Relaxed structures from a DFT study of a vacancy of Al next to interstitial H in AlN (P63mc)

They can include metastable forms, forms that only their symmetry keeps from distorting, and reference structures, such as a clean host or a free molecule. Many lattices were held, and may come from another functional. Learned potentials proposed many of the starting structures, and made any amorphous part.

A supercell with the defect (79 Al, 1 H and 80 N atoms, net moment 2 μB), relaxed in HSE06:
160
Lattice="-12.4285 0 0 6.2142 -5.3817 9.9579 -1.5536 13.4542 0" pbc="T T T"
Al -12.428 1.793 0.002
Al -10.871 4.475 0.003
Al -4.665 4.475 0
Al -1.554 4.473 0.003
Al -12.436 7.129 0.034
Al -3.1 7.128 0.033
Al -9.324 7.176 0.003
Al -6.212 7.177 0.003
Al -10.842 9.896 0.035
Al -7.768 9.871 0.006
Al -4.694 9.897 0.035
Al -12.404 12.576 0.017
Al -6.219 12.565 0
Al -3.132 12.577 0.018
N -10.873 -0.894 1.904
N -7.768 -0.9 1.899
N -4.66 -0.898 1.901
N -1.556 -0.893 1.905
N -9.321 1.792 1.9
N -6.214 1.792 1.899
N -3.107 1.792 1.899
N -0.001 1.793 1.901
N -10.874 4.481 1.904
N -7.767 4.484 1.901
N -4.662 4.481 1.902
N -1.554 4.483 1.903
N -9.321 7.176 1.903
N -6.214 7.176 1.903
N -3.107 7.163 1.913
N 0 7.163 1.913
N -10.868 9.869 1.914
N -7.768 9.866 1.904
N -4.667 9.87 1.914
N -1.553 9.86 2.016
Al -10.877 0.896 2.491
Al -7.768 0.894 2.485
Al -4.659 0.896 2.488
Al -1.553 0.898 2.495
Al -9.32 3.586 2.488
Al -6.215 3.585 2.487
Al -3.107 3.586 2.489
Al -0.001 3.586 2.49
Al -10.873 6.277 2.495
Al -7.767 6.279 2.488
Al -4.663 6.276 2.494
Al -1.554 6.276 2.506
Al -9.32 8.969 2.498
Al -6.215 8.969 2.498
Al -3.09 8.975 2.478
Al -0.017 8.975 2.478
Al -1.554 11.64 2.484
Al -10.878 11.661 2.5
Al -7.767 11.661 2.492
Al -4.657 11.662 2.501
N -9.321 -1.792 4.397
N -6.214 -1.793 4.392
N -3.107 -1.792 4.398
N -0.001 -1.779 4.4
N -7.767 0.893 4.383
N -4.658 0.896 4.388
N -1.555 0.901 4.395
N 1.552 0.899 4.39
N -9.32 3.586 4.391
N -6.215 3.586 4.391
N -3.106 3.586 4.389
N -0.002 3.586 4.39
N -7.767 6.279 4.392
N -4.663 6.277 4.391
N -1.554 6.276 4.401
N 1.556 6.277 4.391
N -9.318 8.971 4.395
N -6.217 8.971 4.395
N -3.122 8.96 4.399
N 0.015 8.96 4.399
Al -1.554 9.864 4.942
Al -7.768 -0.899 4.98
Al -4.66 -0.897 4.981
Al -1.552 -0.894 4.983
Al 1.551 -0.896 4.982
Al -9.321 1.787 4.969
Al -6.214 1.786 4.968
Al -3.108 1.794 4.981
Al 0 1.793 4.982
Al -7.767 4.485 4.968
Al -4.657 4.485 4.97
Al -1.554 4.483 4.982
Al 1.55 4.485 4.971
Al -9.323 7.178 4.976
Al -6.212 7.178 4.976
Al -3.11 7.176 4.982
Al 0.002 7.176 4.982
Al -7.767 9.867 4.982
Al -4.66 9.865 4.981
Al 1.553 9.864 4.98
N -6.214 -3.588 6.883
N -3.108 -3.586 6.883
N 0 -3.588 6.865
N 3.109 -3.587 6.882
N -7.767 -0.899 6.881
N -4.662 -0.897 6.882
N -1.555 -0.893 6.885
N 1.555 -0.896 6.883
N -6.217 1.786 6.865
N -3.11 1.795 6.884
N 0.002 1.795 6.884
N 3.11 1.786 6.866
N -7.767 4.486 6.881
N -4.658 4.488 6.867
N -1.554 4.482 6.882
N 1.551 4.488 6.867
N -9.323 7.177 6.876
N -6.212 7.177 6.876
N -3.108 7.172 6.884
N 0.001 7.172 6.884
Al -6.215 3.586 7.422
Al 3.109 3.586 7.423
Al -7.768 6.282 7.443
Al -6.213 -1.795 7.47
Al -3.106 -1.792 7.468
Al 0 -1.797 7.459
Al 3.107 -1.794 7.468
Al -7.767 0.894 7.465
Al -4.663 0.897 7.47
Al -1.553 0.899 7.472
Al 1.556 0.897 7.47
Al -3.109 3.59 7.469
Al 0.002 3.59 7.469
Al -4.661 6.279 7.466
Al -1.553 6.278 7.467
Al 1.554 6.279 7.466
Al -6.212 8.972 7.467
Al -3.104 8.972 7.458
Al -0.004 8.972 7.458
Al 3.106 8.972 7.467
N -6.02 3.472 9.3
N 2.912 3.473 9.3
N -7.768 6.368 9.34
N -4.658 -4.479 9.369
N -1.553 -4.483 9.365
N 1.552 -4.482 9.365
N 4.659 -4.48 9.368
N -6.213 -1.796 9.371
N -3.104 -1.793 9.37
N -0.003 -1.796 9.365
N 3.106 -1.795 9.37
N -4.658 0.885 9.372
N -1.554 0.901 9.373
N 1.55 0.886 9.372
N 4.661 0.886 9.369
N -3.101 3.591 9.371
N -0.006 3.591 9.371
N -4.659 6.285 9.37
N -1.553 6.28 9.371
N 1.552 6.286 9.37
H 4.661 5.418 9.732
Al -3.104 -3.585 9.956
Al -0.001 -3.587 9.954
Al 3.104 -3.587 9.956
Al -1.552 -0.895 9.956
Al -3.102 7.182 9.957

A supercell with the defect (79 Al, 1 H and 80 N atoms), relaxed in HSE06:
160
Lattice="-12.4285 0 0 6.2142 -5.3817 9.9579 -1.5536 13.4542 0" pbc="T T T"
Al -12.429 1.79 0.002
Al -9.313 1.8 0
Al -3.115 1.799 0.001
Al -10.872 4.48 0.001
Al -4.666 4.475 0
Al -1.551 4.476 0.002
Al -12.425 7.145 0.019
Al -3.101 7.121 0.035
Al -9.319 7.174 0.002
Al -6.212 7.177 0.002
Al -10.851 9.878 0.02
Al -7.775 9.867 0.004
Al -4.701 9.898 0.037
Al -12.38 12.578 0.036
Al -9.316 12.56 -0.001
Al -6.224 12.564 0.001
Al -3.156 12.579 0.038
N -10.87 -0.894 1.913
N -7.769 -0.9 1.9
N -4.662 -0.898 1.902
N -1.562 -0.891 1.915
N -9.321 1.794 1.901
N -6.215 1.792 1.899
N -3.108 1.795 1.901
N -0.001 1.792 1.901
N -10.875 4.483 1.902
N -7.767 4.484 1.901
N -4.663 4.483 1.901
N -1.554 4.486 1.902
N -9.32 7.175 1.902
N -6.213 7.176 1.903
N -3.107 7.168 1.912
N 0.001 7.172 1.904
N -10.873 9.866 1.905
N -7.77 9.865 1.902
N -4.669 9.871 1.914
N -1.557 9.868 2.008
Al -10.877 0.897 2.494
Al -7.767 0.894 2.486
Al -4.661 0.897 2.49
Al -1.554 0.9 2.498
Al -9.321 3.588 2.487
Al -6.214 3.586 2.488
Al -3.107 3.589 2.49
Al -0.002 3.587 2.488
Al -10.877 6.281 2.488
Al -7.767 6.279 2.487
Al -4.66 6.278 2.494
Al -1.551 6.282 2.501
Al -9.324 8.97 2.493
Al -6.216 8.97 2.496
Al -3.081 8.987 2.48
Al -0.029 8.986 2.486
Al -1.556 11.63 2.48
Al -10.877 11.656 2.501
Al -7.769 11.659 2.492
Al -4.661 11.661 2.507
N -9.321 -1.793 4.398
N -6.214 -1.794 4.393
N -3.109 -1.792 4.402
N -0.002 -1.773 4.403
N -7.765 0.894 4.386
N -4.66 0.897 4.391
N -1.556 0.903 4.397
N 1.552 0.901 4.391
N -9.321 3.588 4.391
N -6.215 3.586 4.391
N -3.108 3.588 4.39
N -0.003 3.587 4.387
N -7.768 6.28 4.391
N -4.662 6.274 4.39
N -1.553 6.278 4.397
N 1.552 6.278 4.385
N -9.319 8.973 4.391
N -6.219 8.972 4.393
N -3.125 8.96 4.403
N 0.015 8.961 4.405
Al -1.556 9.868 4.937
Al -7.768 -0.899 4.981
Al -4.662 -0.898 4.983
Al -1.551 -0.894 4.984
Al 1.55 -0.896 4.981
Al -9.32 1.787 4.966
Al -6.214 1.789 4.974
Al -3.108 1.795 4.981
Al 0 1.795 4.981
Al -7.767 4.484 4.965
Al -4.659 4.484 4.975
Al -1.555 4.485 4.979
Al 1.547 4.487 4.965
Al -9.328 7.18 4.966
Al -6.209 7.179 4.969
Al -3.11 7.177 4.98
Al 0.001 7.178 4.982
Al -7.769 9.866 4.982
Al -4.661 9.864 4.983
Al 1.552 9.864 4.983
N -6.215 -3.592 6.884
N -3.11 -3.587 6.885
N -0.001 -3.588 6.865
N 3.109 -3.587 6.884
N -7.766 -0.899 6.882
N -4.663 -0.898 6.883
N -1.556 -0.893 6.886
N 1.557 -0.896 6.883
N -6.214 1.791 6.875
N -3.108 1.794 6.883
N 0.003 1.796 6.883
N 3.111 1.785 6.862
N -7.768 4.484 6.882
N -4.661 4.483 6.875
N -1.554 4.482 6.88
N 1.547 4.489 6.861
N -9.33 7.177 6.863
N -6.208 7.176 6.865
N -3.108 7.171 6.884
N -0.001 7.172 6.884
Al -6.214 3.586 7.443
Al 3.103 3.586 7.408
Al -7.77 6.282 7.41
Al -6.214 -1.797 7.471
Al -3.107 -1.793 7.469
Al 0 -1.798 7.457
Al 3.107 -1.794 7.468
Al -7.767 0.895 7.464
Al -4.66 0.895 7.468
Al -1.552 0.898 7.47
Al 1.557 0.896 7.467
Al -3.107 3.588 7.467
Al 0.001 3.59 7.467
Al -4.66 6.278 7.465
Al -1.555 6.278 7.467
Al 1.551 6.279 7.463
Al -6.212 8.968 7.468
Al -3.104 8.971 7.457
Al -0.005 8.972 7.457
Al 3.104 8.968 7.468
N -6.143 3.545 9.34
N 2.893 3.464 9.286
N -7.769 6.525 9.289
N -4.653 -4.477 9.37
N -1.553 -4.485 9.366
N 1.551 -4.482 9.365
N 4.653 -4.477 9.37
N -6.212 -1.797 9.372
N -3.105 -1.791 9.371
N -0.002 -1.796 9.365
N 3.106 -1.791 9.371
N -4.657 0.893 9.369
N -1.551 0.9 9.372
N 1.551 0.887 9.37
N 4.665 0.891 9.368
N -3.107 3.586 9.368
N -0.009 3.591 9.369
N -4.657 6.277 9.369
N -1.555 6.277 9.37
N 1.547 6.283 9.369
H -6.96 4.015 9.752
Al -0.002 -3.588 9.954
Al -1.551 -0.895 9.955
